Relaxed structures from a DFT study of interstitial H in amorphous In-Zn oxide (In:Zn = 5:1)

They can include metastable forms and reference structures, such as a clean host or a free molecule. Learned potentials proposed many of the starting structures, and made any amorphous part.

A periodic cell (HIn60O102Zn12, charge -1), relaxed in r2SCAN:
175
Lattice="13.2377 0 0 0 13.2377 0 0 0 13.2377" pbc="T T T"
O 4.988 6.243 0.047
O 0.374 9.474 0.035
In 3.167 12.891 0.044
O 12.092 4.24 0.173
O 9.427 1.056 0.292
In 5.683 8.205 0.298
In 2.85 5.088 0.375
O 11.284 7.241 0.374
O 4.983 11.977 0.383
O 12.411 0.836 0.612
O 6.785 1.886 0.663
In 13.022 6.097 0.671
O 3.67 9.068 0.849
In 7.577 13.202 0.764
Zn 0.702 11.277 0.948
O 3.607 1.374 1.036
In 0 2.684 1.039
In 11.534 9.311 1.046
In 8.921 6.975 1.086
O 9.194 11.65 1.082
O 4.415 3.911 1.337
O 7.589 4.447 1.329
O 1.762 6.569 1.415
In 10.774 13.116 1.393
O 12.101 11.371 1.7
O 1.69 3.716 1.79
In 5.745 5.411 1.854
O 6.209 9.487 1.868
O 2.385 11.67 1.938
O 9.46 8.918 2.02
In 4.552 10.861 2.092
O 6.759 11.995 2.337
O 7.144 6.96 2.377
In 2.855 8.007 2.488
In 7.279 2.845 2.632
In 8.125 10.469 2.634
In 3.454 2.54 2.703
O 12.677 5.797 2.814
O 12.267 2.913 2.877
O 9.763 6.245 2.909
O 8.023 0.932 3.066
O 4.377 6.637 3.096
O 12.054 9.078 3.079
In 10.925 4.523 3.192
O 11.047 0.166 3.436
O 5.403 2.024 3.528
O 9.165 3.41 3.61
In 1.142 4.611 3.584
In 5.869 8.255 3.572
In 6.17 0.113 3.802
O 6.39 4.533 3.809
O 1.527 8.835 3.822
O 4.11 9.384 3.764
In 11.868 11.316 3.842
O 4.431 12.112 3.816
O 2.052 1.356 3.888
In 10.201 8.435 3.921
In 2.336 12.484 3.886
In 13.188 7.543 4.048
In 7.983 5.842 4.06
In 12.887 1.399 4.179
O 9.811 10.615 4.245
In 9.574 1.452 4.346
O 3.219 4.044 4.27
O 0.19 12.653 4.529
O 7.029 9.785 4.598
O 1.258 6.176 4.878
In 4.577 5.641 5.045
O 0.508 3.227 5.132
O 6.327 6.999 5.192
O 8.992 7.337 5.246
Zn 5.568 2.766 5.347
O 10.861 4.846 5.277
Zn 5.392 10.973 5.262
O 11.681 7.962 5.452
In 2.758 9.305 5.498
O 11.316 1.912 5.586
O 2.206 11.333 5.636
O 6.324 12.601 5.693
In 2.432 2.648 5.793
O 7.388 2.174 5.939
O 9.225 0.118 5.961
O 11.916 11.002 6.103
In 7.524 8.511 6.232
O 3.536 7.172 6.271
In 9.728 11.342 6.297
O 4.228 1.786 6.387
In 12.188 3.754 6.394
O 5.562 4.409 6.468
In 10.524 6.449 6.488
O 4.605 9.924 6.661
In 0.624 12.228 6.729
O 1.088 8.496 6.846
In 1.659 6.146 6.914
In 7.34 0.421 7.107
O 1.513 1.062 7.074
In 12.345 9.216 7.115
In 7.917 3.706 7.165
O 2.607 4.293 7.164
O 9.097 9.57 7.165
O 12.766 5.564 7.267
In 10.612 1.066 7.412
Zn 4.814 8.036 7.449
O 8.829 5.529 7.465
Zn 3.401 0.73 7.747
H 7.42 11.936 7.869
O 12.406 0.049 8.044
O 6.664 7.869 8.009
O 11.17 7.631 8.069
O 9.236 2.424 8.239
O 11.898 2.787 8.205
In 4.453 3.938 8.207
O 1.072 10.938 8.347
O 9.756 12.384 8.252
Zn 4.569 10.834 8.452
In 0.385 1.787 8.743
In 1.849 8.922 8.781
O 6.755 4.12 8.884
In 7.437 6.148 8.947
O 3.524 12.453 8.885
O 1.33 6.788 9.003
O 3.909 8.93 9.002
In 9.804 8.961 9.05
O 11.613 10.007 9.111
O 3.935 2.151 9.193
In 12.481 6.328 9.176
O 6.858 0.902 9.253
In 11.388 12.08 9.48
O 4.137 5.473 9.611
Zn 10.46 3.194 9.662
O 5.853 11.617 9.771
In 7.924 12.219 9.766
Zn 4.964 0.387 9.865
O 1.151 3.591 9.886
Zn 7.257 2.627 10.082
O 9.041 7.262 10.071
O 1.347 0.661 10.209
In 1.8 11.785 10.217
O 11.401 4.886 10.346
Zn 4.574 7.759 10.43
O 8.543 10.107 10.358
In 2.278 5.615 10.525
O 6.292 6.713 10.609
O 1.252 9.573 10.625
O 12.068 7.593 10.793
O 11.764 1.88 10.903
In 2.636 2.302 10.909
O 12.768 11.839 10.948
O 9.807 12.643 10.92
O 8.998 2.808 11.067
In 7.514 8.375 11.083
In 12.532 9.637 11.254
Zn 5.25 5.159 11.367
In 12.907 3.761 11.47
O 3.029 7.37 11.519
O 4.163 0.905 11.646
In 10.542 6.478 11.617
O 5.595 9.132 11.637
O 3.274 11.02 11.592
Zn 10.034 1.227 11.718
O 6.306 3.522 11.68
In 5.388 11.203 11.749
In 13.163 0.505 11.918
O 3.528 4.009 11.919
O 7.364 12.1 12.093
O 0.998 5.397 12.206
In 9.205 11.063 12.275
O 1.016 2.33 12.419
In 2.386 9.171 12.38
O 10.794 9.811 12.388
O 9.07 5.61 12.681
O 1.301 12.407 12.704
In 8.145 3.673 12.769
In 4.962 2.433 13.017
O 7.82 8.283 13.08

A periodic cell (HIn60O102Zn12, charge -1), relaxed in HSE06:
175
Lattice="13.2377 0 0 0 13.2377 0 0 0 13.2377" pbc="T T T"
O 0.379 9.489 0.019
O 4.967 6.25 0.084
In 3.167 12.947 0.077
O 12.14 4.213 0.169
O 9.478 0.983 0.298
In 5.658 8.198 0.302
In 2.861 5.062 0.39
O 11.334 7.239 0.359
O 4.908 11.925 0.368
O 12.467 0.801 0.622
O 6.822 1.889 0.659
In 13.036 6.066 0.666
O 3.632 9.054 0.838
In 7.622 13.211 0.779
Zn 0.716 11.283 0.919
In 0.023 2.662 1.039
In 11.55 9.296 1.046
O 3.666 1.381 1.083
In 8.896 6.956 1.117
O 9.213 11.622 1.087
O 7.57 4.457 1.313
O 4.43 3.915 1.364
O 1.76 6.548 1.387
In 10.824 13.069 1.379
O 12.125 11.348 1.72
O 1.702 3.706 1.797
In 5.746 5.411 1.875
O 6.176 9.491 1.86
O 2.361 11.707 1.945
O 9.44 8.9 2.037
In 4.503 10.842 2.08
O 6.761 12.004 2.308
O 7.111 6.978 2.39
In 2.844 7.974 2.462
In 7.324 2.852 2.627
In 8.102 10.463 2.6
In 3.479 2.559 2.733
O 12.656 5.776 2.799
O 12.364 2.943 2.904
O 9.722 6.212 2.929
O 7.993 0.921 3.085
O 4.368 6.631 3.111
O 12.046 9.057 3.072
In 10.918 4.508 3.204
O 11.071 0.15 3.414
O 9.273 3.275 3.48
O 5.423 2.049 3.556
In 1.082 4.546 3.592
In 5.838 8.284 3.569
O 4.069 9.375 3.733
In 6.141 0.118 3.768
O 6.47 4.522 3.82
O 1.524 8.749 3.819
In 11.878 11.32 3.849
O 4.423 12.101 3.791
O 2.095 1.359 3.916
In 10.196 8.47 3.929
In 2.334 12.498 3.888
In 13.163 7.505 4.026
In 7.935 5.932 4.086
In 12.882 1.398 4.204
In 9.592 1.387 4.315
O 3.183 4.06 4.274
O 9.825 10.623 4.253
O 0.188 12.67 4.545
O 7.015 9.805 4.586
O 1.159 6.108 4.897
In 4.515 5.683 5.054
O 0.496 3.189 5.177
O 6.296 7.045 5.181
O 10.822 4.809 5.291
O 8.986 7.378 5.252
Zn 5.383 11.006 5.267
Zn 5.611 2.834 5.364
O 11.668 7.939 5.43
In 2.734 9.296 5.475
O 11.305 1.895 5.586
O 2.172 11.308 5.597
O 6.252 12.672 5.688
In 2.435 2.661 5.797
O 9.218 0.109 5.955
O 7.399 2.216 6.011
O 11.923 10.985 6.093
In 7.516 8.549 6.223
O 3.472 7.198 6.252
In 9.745 11.344 6.303
In 12.173 3.747 6.405
O 4.244 1.913 6.463
O 5.48 4.491 6.462
In 10.516 6.44 6.471
O 4.582 9.941 6.64
In 0.648 12.221 6.74
In 1.606 6.143 6.911
O 1.054 8.521 6.864
In 7.333 0.421 7.09
O 1.543 1.045 7.075
In 12.31 9.194 7.088
In 8.025 3.685 7.233
O 2.537 4.299 7.174
O 9.071 9.6 7.181
O 12.704 5.566 7.277
In 10.637 1.05 7.405
Zn 4.787 8.058 7.414
O 8.827 5.548 7.452
Zn 3.421 0.767 7.764
H 7.446 11.951 7.857
O 12.428 0.037 8.038
O 11.139 7.642 8.042
O 6.64 7.868 7.96
O 11.949 2.762 8.2
In 4.4 3.914 8.16
O 9.79 12.392 8.23
O 9.318 2.416 8.279
O 1.142 10.977 8.365
Zn 4.562 10.84 8.461
In 0.426 1.774 8.731
In 1.829 8.937 8.781
O 6.792 4.132 8.866
In 7.407 6.168 8.91
O 3.575 12.484 8.889
O 1.294 6.788 8.994
O 3.887 8.932 8.973
In 9.798 8.964 9.054
O 11.604 10.013 9.085
O 3.946 2.164 9.224
In 12.448 6.354 9.172
O 6.877 0.902 9.252
In 11.398 12.076 9.467
O 4.108 5.403 9.61
Zn 10.522 3.172 9.703
O 5.881 11.606 9.788
In 7.923 12.22 9.764
Zn 4.982 0.401 9.886
O 1.166 3.561 9.897
Zn 7.26 2.639 10.087
O 9.021 7.263 10.059
O 1.36 0.658 10.21
In 1.835 11.797 10.223
O 11.434 4.899 10.368
Zn 4.584 7.824 10.432
O 8.55 10.09 10.383
In 2.272 5.642 10.511
O 6.27 6.728 10.575
O 1.209 9.558 10.613
O 11.999 7.633 10.755
O 11.771 1.887 10.937
In 2.654 2.311 10.92
O 9.783 12.642 10.889
O 12.738 11.853 10.961
O 8.996 2.816 11.097
In 7.528 8.35 11.109
Zn 5.228 5.149 11.326
In 12.515 9.654 11.259
In 12.944 3.754 11.471
O 3.03 7.39 11.48
O 3.295 10.94 11.502
In 10.55 6.482 11.623
O 4.172 0.923 11.678
Zn 10.025 1.225 11.719
O 6.308 3.536 11.682
O 5.626 9.133 11.654
In 5.388 11.194 11.751
In 13.188 0.502 11.912
O 3.545 3.983 11.963
O 7.36 12.092 12.133
O 1.011 5.397 12.181
In 2.374 9.171 12.349
In 9.213 11.089 12.269
O 1.037 2.311 12.425
O 10.802 9.843 12.415
In 8.129 3.727 12.75
O 9.11 5.619 12.708
O 1.358 12.395 12.653
In 4.988 2.446 13.042
O 7.786 8.212 13.099

A periodic cell (In60O102Zn12), relaxed in r2SCAN:
174
Lattice="13.2377 0 0 0 13.2377 0 0 0 13.2377" pbc="T T T"
O 0.428 9.494 0.076
In 3.171 12.863 0.057
O 12.041 4.268 0.157
O 9.343 1.041 0.306
O 11.297 7.281 0.339
In 5.661 8.263 0.302
In 2.724 4.896 0.398
O 4.995 11.95 0.406
O 12.235 0.883 0.459
In 12.999 6.103 0.697
O 6.687 1.798 0.753
O 3.671 9.055 0.822
In 7.52 13.154 0.805
O 3.553 1.39 0.995
In 13.133 2.663 1.016
In 8.965 7.109 1.051
In 11.646 9.338 1.061
Zn 0.771 11.278 1.058
O 9.116 11.631 1.146
O 4.397 3.905 1.328
O 7.607 4.37 1.326
In 10.729 13.061 1.346
O 1.787 6.415 1.546
O 1.637 3.59 1.804
In 5.763 5.404 1.788
O 12.146 11.395 1.751
O 6.25 9.508 1.855
O 9.488 8.966 2.022
O 2.494 11.701 2.043
In 4.654 10.955 2.222
O 7.179 6.967 2.281
In 2.878 8.008 2.457
O 6.73 12.016 2.486
In 7.231 2.795 2.647
In 3.502 2.471 2.718
In 8.129 10.484 2.724
O 12.08 2.812 2.803
O 12.697 5.803 2.823
O 9.806 6.264 2.827
O 4.411 6.643 3.048
O 8.081 0.939 3.143
O 12.076 9.076 3.094
In 10.95 4.548 3.18
O 11.084 0.166 3.379
In 1.294 4.741 3.497
In 5.892 8.225 3.536
O 5.423 1.918 3.596
O 9.101 3.527 3.69
O 6.353 4.537 3.741
O 4.145 9.389 3.736
O 1.561 8.829 3.804
O 2.069 1.333 3.896
In 8.044 5.753 3.944
In 10.224 8.425 3.908
In 11.847 11.37 3.881
In 2.427 12.489 4.004
In 6.359 0.09 4.092
In 12.97 1.427 4.108
In 13.205 7.566 4.092
O 4.565 12.13 4.085
O 3.274 4.028 4.246
O 9.785 10.621 4.239
In 9.706 1.532 4.258
O 7.05 9.722 4.606
O 0.2 12.681 4.568
O 1.284 6.202 4.897
O 0.562 3.299 4.984
In 4.643 5.602 4.993
O 6.37 6.932 5.129
O 10.945 4.917 5.245
O 9.016 7.269 5.184
Zn 5.475 2.65 5.418
Zn 5.562 10.945 5.397
O 11.427 2.036 5.488
O 11.683 8.008 5.467
In 2.792 9.312 5.477
O 2.176 11.313 5.695
In 2.397 2.662 5.786
O 9.455 0.2 5.93
O 6.841 12.376 5.942
O 7.311 2.092 5.951
O 11.827 11.06 6.122
In 7.543 8.387 6.204
In 9.537 11.351 6.242
O 4.102 1.617 6.311
In 12.32 3.852 6.315
O 3.584 7.149 6.252
O 5.558 4.33 6.462
In 10.535 6.469 6.485
O 4.619 9.907 6.683
In 0.538 12.243 6.723
O 1.089 8.499 6.836
In 1.707 6.174 6.925
O 1.366 1.087 7.119
In 7.831 3.717 7.069
In 12.337 9.285 7.119
O 9.06 9.525 7.113
O 2.615 4.285 7.162
In 7.688 0.518 7.302
In 10.714 1.237 7.283
O 12.815 5.62 7.268
O 8.837 5.479 7.432
Zn 4.816 8.019 7.462
Zn 3.271 0.721 7.773
O 6.666 7.804 7.992
O 12.217 0.054 8.1
O 11.869 2.899 8.139
O 11.174 7.67 8.062
O 9.146 2.328 8.157
In 4.444 3.962 8.242
O 9.161 12.303 8.249
O 0.978 10.921 8.31
Zn 4.541 10.814 8.456
In 0.268 1.812 8.828
In 1.832 8.924 8.771
O 6.748 4.074 8.866
In 7.464 6.091 8.93
O 3.492 12.426 8.889
O 1.342 6.798 9.023
O 3.892 8.914 9.009
In 9.749 8.964 9.011
O 11.486 10.108 9.082
O 3.924 2.139 9.167
In 12.486 6.378 9.171
O 6.875 0.831 9.306
In 11.147 12.137 9.493
Zn 10.451 3.191 9.641
O 4.122 5.486 9.637
O 5.872 11.583 9.738
Zn 4.941 0.376 9.834
O 1.138 3.606 9.9
O 9.034 7.232 10.022
In 7.896 12.188 10.034
Zn 7.262 2.61 10.085
O 1.347 0.667 10.199
In 1.747 11.782 10.163
O 11.4 4.932 10.341
Zn 4.541 7.697 10.415
O 8.524 10.049 10.39
In 2.262 5.62 10.555
O 6.288 6.666 10.566
O 1.227 9.6 10.611
O 11.772 1.91 10.798
O 12.039 7.68 10.761
O 12.751 11.893 10.831
In 2.626 2.288 10.904
O 9.024 2.851 11.047
In 7.463 8.309 11.017
O 9.771 12.691 10.952
In 12.495 9.735 11.213
Zn 5.259 5.16 11.423
In 12.881 3.777 11.468
O 3.008 7.371 11.534
O 4.165 0.884 11.625
In 10.543 6.52 11.589
O 5.572 9.1 11.615
O 3.228 11.063 11.596
O 6.325 3.498 11.69
In 5.329 11.172 11.738
Zn 10.037 1.235 11.763
In 13.154 0.476 11.892
O 3.524 3.99 11.911
O 7.331 11.959 12.169
O 0.988 5.391 12.251
O 0.974 2.335 12.413
In 2.371 9.183 12.369
O 10.879 9.973 12.47
In 8.951 10.603 12.53
O 8.975 5.765 12.636
In 8.18 3.767 12.731
O 1.261 12.428 12.811
In 4.966 2.399 13.009
O 8.018 8.615 12.975
O 5.185 6.274 13.206

A periodic cell (HIn60O102Zn12, charge +1), relaxed in r2SCAN:
175
Lattice="13.2377 0 0 0 13.2377 0 0 0 13.2377" pbc="T T T"
O 0.432 9.475 0.024
In 3.198 12.882 0.019
O 12.069 4.243 0.16
O 9.424 1.022 0.302
O 11.314 7.253 0.343
In 5.684 8.238 0.337
In 2.81 5.015 0.375
O 5.009 11.97 0.398
O 12.395 0.82 0.53
O 6.756 1.815 0.73
In 13.025 6.08 0.699
O 3.693 9.074 0.824
In 7.582 13.161 0.821
Zn 0.762 11.277 0.912
O 3.588 1.379 1.005
In 13.207 2.666 1.018
In 8.975 7.079 1.071
In 11.666 9.301 1.053
O 9.145 11.628 1.191
O 4.429 3.919 1.319
O 7.615 4.399 1.326
In 10.802 13.035 1.316
O 1.792 6.488 1.507
O 12.187 11.369 1.708
O 1.683 3.67 1.773
In 5.777 5.426 1.819
O 6.257 9.52 1.861
O 2.449 11.686 1.92
O 9.513 8.959 2.02
In 4.649 10.949 2.188
O 7.168 7.01 2.294
In 2.887 8.036 2.458
O 6.717 11.993 2.476
In 3.49 2.518 2.689
In 7.272 2.823 2.653
O 12.141 2.841 2.798
O 12.704 5.788 2.828
In 8.159 10.486 2.762
O 9.795 6.248 2.858
O 8.054 0.906 3.13
O 4.426 6.686 3.075
O 12.097 9.069 3.09
In 10.937 4.521 3.18
O 11.136 0.142 3.364
In 1.273 4.707 3.522
O 5.428 1.984 3.565
In 5.899 8.326 3.6
O 9.14 3.43 3.671
O 4.123 9.451 3.739
O 1.971 1.379 3.794
O 6.392 4.573 3.766
O 1.547 8.846 3.808
In 11.909 11.318 3.832
In 2.279 12.537 3.811
In 10.235 8.431 3.917
O 4.417 12.33 3.922
In 6.276 0.115 3.975
In 8.014 5.848 3.979
In 12.956 1.419 4.095
In 13.214 7.537 4.072
In 9.71 1.451 4.23
O 3.278 4.014 4.26
O 9.887 10.624 4.263
O 7.213 9.753 4.596
O 0.225 12.642 4.574
O 1.332 6.21 4.886
O 0.557 3.292 5.023
In 4.658 5.61 4.987
O 10.933 4.891 5.247
O 6.357 6.995 5.163
O 9.024 7.297 5.212
Zn 5.412 2.595 5.434
O 11.416 1.991 5.482
O 11.699 7.968 5.458
In 2.773 9.219 5.481
O 2.387 11.401 5.631
Zn 4.458 11.541 5.675
H 6.867 11.51 5.74
In 2.395 2.635 5.784
O 9.401 0.116 5.908
O 7.226 1.99 5.978
O 6.488 12.386 5.969
O 11.958 11.021 6.122
O 4.049 1.445 6.202
In 7.57 8.464 6.222
In 12.293 3.828 6.326
O 3.594 7.162 6.262
In 9.785 11.3 6.3
O 5.556 4.29 6.437
In 10.516 6.443 6.481
O 4.569 9.965 6.72
In 0.626 12.242 6.73
O 1.115 8.514 6.837
In 1.721 6.134 6.926
In 7.783 3.677 7.024
O 1.363 1.089 7.126
O 2.658 4.26 7.15
In 12.351 9.215 7.112
O 9.143 9.518 7.146
In 10.703 1.209 7.266
O 12.851 5.58 7.274
In 7.74 0.511 7.362
O 8.815 5.428 7.395
Zn 4.846 8.035 7.459
Zn 3.262 0.753 7.818
O 6.694 7.828 7.998
O 12.212 0.034 8.071
O 9.101 2.267 8.104
O 11.825 2.877 8.147
O 11.187 7.623 8.054
O 9.15 12.265 8.233
In 4.475 3.994 8.258
O 1.11 10.96 8.305
Zn 4.567 10.763 8.579
In 0.248 1.81 8.833
O 6.74 4.055 8.848
In 1.871 8.93 8.773
In 7.478 6.078 8.905
O 3.562 12.443 8.907
O 1.355 6.804 9.009
O 3.929 8.876 9.033
O 11.532 10.101 9.038
O 3.95 2.155 9.142
In 9.807 8.929 9.055
In 12.505 6.358 9.172
O 6.887 0.797 9.337
In 11.177 12.124 9.493
O 4.128 5.527 9.617
Zn 10.467 3.194 9.657
O 5.928 11.533 9.782
Zn 4.971 0.36 9.855
O 1.143 3.61 9.881
O 9.047 7.193 10.013
Zn 7.26 2.6 10.08
In 7.935 12.141 10.072
O 1.368 0.677 10.167
In 1.787 11.789 10.212
O 11.422 4.924 10.347
Zn 4.565 7.652 10.431
O 8.577 10.013 10.431
In 2.265 5.614 10.541
O 6.321 6.62 10.57
O 1.244 9.596 10.601
O 12.003 7.697 10.729
O 11.8 1.91 10.807
O 12.752 11.887 10.832
In 2.645 2.304 10.888
O 9.793 12.733 10.903
O 9.032 2.857 11.028
In 7.488 8.271 11.02
In 12.517 9.726 11.222
Zn 5.267 5.146 11.423
In 12.912 3.78 11.476
O 4.179 0.91 11.62
In 10.559 6.5 11.597
O 3.025 7.339 11.553
O 5.606 9.05 11.638
O 3.304 10.993 11.552
Zn 10.042 1.244 11.738
O 6.335 3.488 11.683
In 5.384 11.123 11.777
In 13.174 0.488 11.875
O 3.539 4.017 11.893
O 0.997 5.401 12.236
O 7.383 11.922 12.213
O 1.011 2.327 12.397
In 2.404 9.161 12.354
O 10.894 9.976 12.479
O 8.993 5.75 12.645
In 8.948 10.526 12.609
O 1.338 12.383 12.638
In 8.178 3.766 12.73
In 4.995 2.402 13.023
O 8.023 8.564 12.993
O 5.124 6.261 13.234

A periodic cell (HIn60O102Zn12, charge +1), relaxed in HSE06:
175
Lattice="13.2377 0 0 0 13.2377 0 0 0 13.2377" pbc="T T T"
O 0.435 9.497 0.013
In 3.195 12.929 0.048
O 12.092 4.229 0.153
O 9.438 0.963 0.305
O 11.356 7.262 0.332
In 5.649 8.243 0.331
In 2.734 4.897 0.398
O 4.939 11.918 0.38
O 12.399 0.795 0.518
In 13.02 6.054 0.711
O 6.711 1.751 0.785
O 3.655 9.041 0.817
In 7.605 13.145 0.814
Zn 0.768 11.291 0.902
O 3.599 1.403 1.032
In 13.183 2.641 1.017
In 8.977 7.102 1.092
In 11.69 9.301 1.06
O 9.15 11.603 1.199
O 4.414 3.929 1.335
O 7.595 4.36 1.296
In 10.815 13.007 1.315
O 1.788 6.434 1.496
O 12.198 11.363 1.732
O 1.656 3.625 1.804
In 5.784 5.417 1.803
O 6.225 9.507 1.848
O 2.433 11.71 1.931
O 9.511 8.95 2.055
In 4.614 10.926 2.176
O 7.162 7.011 2.279
In 2.885 7.981 2.439
O 6.708 11.978 2.439
In 7.296 2.804 2.646
In 3.512 2.517 2.724
In 8.14 10.476 2.745
O 12.185 2.851 2.817
O 12.691 5.767 2.828
O 9.772 6.198 2.839
O 4.436 6.672 3.065
O 12.099 9.058 3.09
O 8.042 0.885 3.165
In 10.926 4.498 3.201
O 11.143 0.143 3.352
In 1.241 4.672 3.539
O 5.442 1.989 3.595
O 9.183 3.355 3.62
In 5.882 8.323 3.581
O 6.426 4.572 3.748
O 4.108 9.436 3.722
O 1.982 1.378 3.814
O 1.558 8.76 3.799
In 11.903 11.345 3.844
In 2.27 12.549 3.814
In 6.252 0.098 3.923
In 10.241 8.484 3.943
O 4.406 12.316 3.896
In 7.994 5.892 3.955
In 12.964 1.43 4.12
In 13.194 7.507 4.059
In 9.716 1.415 4.232
O 3.264 4.023 4.264
O 9.894 10.645 4.279
O 7.215 9.732 4.561
O 0.216 12.659 4.592
O 1.257 6.161 4.91
In 4.671 5.603 4.976
O 0.561 3.274 5.059
O 6.356 7.001 5.131
O 9.032 7.308 5.189
O 10.928 4.885 5.262
O 11.697 7.961 5.449
O 11.416 2.002 5.48
Zn 5.445 2.585 5.469
In 2.755 9.21 5.458
O 2.366 11.384 5.597
Zn 4.453 11.527 5.644
H 6.871 11.548 5.728
In 2.406 2.65 5.798
O 9.432 0.12 5.934
O 6.484 12.418 5.936
O 7.251 2.016 6.049
O 11.962 11.015 6.124
O 4.043 1.473 6.218
O 3.571 7.156 6.232
In 7.577 8.468 6.191
In 12.298 3.842 6.335
In 9.794 11.305 6.321
O 5.537 4.305 6.447
In 10.504 6.448 6.468
O 4.539 9.974 6.707
In 0.637 12.237 6.734
O 1.102 8.542 6.85
In 1.711 6.129 6.926
O 1.362 1.076 7.138
In 7.814 3.679 7.078
In 12.335 9.206 7.094
O 9.143 9.513 7.129
O 2.646 4.265 7.164
In 10.723 1.235 7.263
O 12.845 5.581 7.292
In 7.756 0.51 7.378
O 8.804 5.448 7.384
Zn 4.824 8.055 7.423
Zn 3.259 0.776 7.835
O 6.678 7.823 7.931
O 11.178 7.628 8.035
O 12.193 0.038 8.078
O 9.145 2.277 8.135
O 11.862 2.877 8.145
O 9.08 12.233 8.218
In 4.462 4.002 8.258
O 1.149 10.993 8.314
Zn 4.555 10.773 8.585
In 0.267 1.808 8.835
In 1.861 8.942 8.773
O 6.756 4.085 8.859
In 7.466 6.116 8.876
O 3.584 12.466 8.913
O 1.349 6.805 9.009
O 3.915 8.878 9.007
In 9.8 8.938 9.042
O 11.509 10.12 9.009
O 3.955 2.174 9.155
In 12.499 6.382 9.166
O 6.899 0.805 9.345
In 11.185 12.129 9.497
Zn 10.496 3.193 9.673
O 4.121 5.489 9.65
O 5.932 11.535 9.797
Zn 4.979 0.378 9.867
O 1.152 3.588 9.893
O 9.044 7.204 9.995
Zn 7.267 2.612 10.091
In 7.93 12.124 10.076
O 1.372 0.679 10.174
In 1.8 11.796 10.213
O 11.449 4.95 10.363
Zn 4.582 7.705 10.431
O 8.587 9.999 10.443
O 6.32 6.656 10.532
In 2.271 5.649 10.555
O 1.21 9.589 10.587
O 11.973 7.735 10.699
O 11.806 1.924 10.827
O 12.746 11.895 10.841
In 2.652 2.313 10.894
O 9.783 12.762 10.852
O 9.038 2.887 11.052
In 7.519 8.25 11.06
In 12.509 9.744 11.233
Zn 5.261 5.164 11.425
In 12.93 3.777 11.473
O 3.035 7.37 11.529
O 3.306 10.934 11.48
O 4.18 0.932 11.642
In 10.581 6.527 11.593
Zn 10.031 1.252 11.743
O 6.34 3.5 11.7
O 5.644 9.06 11.651
In 5.371 11.118 11.77
In 13.192 0.491 11.871
O 3.537 3.995 11.927
O 1.001 5.395 12.227
O 7.385 11.906 12.223
In 2.388 9.168 12.332
O 1.014 2.326 12.411
O 10.907 10.002 12.507
O 9.011 5.812 12.644
In 8.953 10.519 12.614
O 1.374 12.391 12.618
In 8.179 3.873 12.682
In 5.01 2.412 13.045
O 8.063 8.579 13.005
O 5.229 6.27 13.212
